Relaxed structures from a DFT study of the gas-phase reaction SiCl(CH3)3 + Si(OH)3(Si(OH)3) → Si(CH3)3(Si(OH)3) + SiCl(OH)3; second reactant: a molecular model of an oxygen vacancy, surface modeled: silica

They can include metastable forms and fragments. Learned potentials proposed many of the starting structures.

The products' complex (3 C, 1 Cl, 15 H, 6 O and 3 Si atoms, singlet), relaxed in ωB97X-D3(BJ):
28
pbc="F F F"
C 1.507 -0.293 -1.5
H 1.494 0.705 -1.967
H 0.584 -0.823 -1.779
H 2.36 -0.853 -1.918
Si 1.661 -0.16 0.367
C 1.516 -1.871 1.129
H 2.324 -2.529 0.768
H 1.587 -1.831 2.228
H 0.557 -2.343 0.858
C 3.3 0.621 0.826
H 3.389 0.73 1.918
H 4.144 0.008 0.468
H 3.395 1.625 0.383
Cl -2.002 -2.164 -1.195
O -0.698 2.267 0.146
H -1.134 1.922 -0.649
Si -0.07 1.171 1.184
O -1.38 0.215 1.633
H -1.165 -0.572 2.146
O 0.507 1.989 2.487
H -0.037 2.706 2.832
Si -2.989 -0.367 -1.412
O -4.156 -0.54 -2.528
H -4.835 -1.205 -2.376
O -1.909 0.734 -1.973
H -1.467 0.542 -2.806
O -3.571 0.121 0.003
H -2.912 0.195 0.726
